Relaxed crystal structures

ScPd2Al (I4/mmm), relaxed in r2SCAN:
{"group": "I4/mmm", "cell": {"a": 4.452, "c": 12.88}, "sites": [["Sc", "4e", 0, 0, 0.1298], ["Pd", "4c", 0, 0.5, 0], ["Pd", "4d", 0, 0.5, 0.25], ["Al", "4e", 0, 0, 0.3801]]}

YPd2In (I4/mmm), relaxed in r2SCAN:
{"group": "I4/mmm", "cell": {"a": 4.73, "c": 13.774}, "sites": [["Y", "4e", 0, 0, 0.1305], ["Pd", "4c", 0, 0.5, 0], ["Pd", "4d", 0, 0.5, 0.25], ["In", "4e", 0, 0, 0.3794]]}

MgPd2In (I4/mmm), relaxed in r2SCAN:
{"group": "I4/mmm", "cell": {"a": 4.507, "c": 13.073}, "sites": [["Mg", "4e", 0, 0, 0.1241], ["Pd", "4c", 0, 0.5, 0], ["Pd", "4d", 0, 0.5, 0.25], ["In", "4e", 0, 0, 0.3737]]}

MgPd2Pb (I4/mmm), relaxed in r2SCAN:
{"group": "I4/mmm", "cell": {"a": 4.619, "c": 13.33}, "sites": [["Mg", "4e", 0, 0, 0.1222], ["Pd", "4c", 0, 0.5, 0], ["Pd", "4d", 0, 0.5, 0.25], ["Pb", "4e", 0, 0, 0.3717]]}

MgPd2Ga (I4/mmm), relaxed in r2SCAN:
{"group": "I4/mmm", "cell": {"a": 4.341, "c": 12.646}, "sites": [["Mg", "4e", 0, 0, 0.1254], ["Pd", "4c", 0, 0.5, 0], ["Pd", "4d", 0, 0.5, 0.25], ["Ga", "4e", 0, 0, 0.3747]]}

MgPd2Al (I4/mmm), relaxed in r2SCAN:
{"group": "I4/mmm", "cell": {"a": 4.371, "c": 12.415}, "sites": [["Mg", "4e", 0, 0, 0.1256], ["Pd", "4c", 0, 0.5, 0], ["Pd", "4d", 0, 0.5, 0.25], ["Al", "4e", 0, 0, 0.3759]]}

Pd2ZnAl (I4/mmm), relaxed in r2SCAN:
{"group": "I4/mmm", "cell": {"a": 4.311, "c": 12.107}, "sites": [["Zn", "4e", 0, 0, 0.124], ["Pd", "4c", 0, 0.5, 0], ["Pd", "4d", 0, 0.5, 0.25], ["Al", "4e", 0, 0, 0.3738]]}

MgPd2Sb (I4/mmm), relaxed in r2SCAN:
{"group": "I4/mmm", "cell": {"a": 4.46, "c": 13.762}, "sites": [["Mg", "4e", 0, 0, 0.1228], ["Pd", "4c", 0, 0.5, 0], ["Pd", "4d", 0, 0.5, 0.25], ["Sb", "4e", 0, 0, 0.3728]]}

MgPd2Ga (P63/mmc), relaxed in r2SCAN:
{"group": "P6_3/mmc", "cell": {"a": 4.272, "c": 8.37}, "sites": [["Mg", "2c", "1/3", "2/3", 0.25], ["Pd", "4f", "1/3", "2/3", 0.5815], ["Ga", "2a", 0, 0, 0]]}

MgPd2Ga (P4/mmm), relaxed in r2SCAN:
{"group": "P4/mmm", "cell": {"a": 3.111, "c": 6.242}, "sites": [["Mg", "1a", 0, 0, 0], ["Pd", "2h", 0.5, 0.5, 0.2682], ["Ga", "1b", 0, 0, 0.5]]}
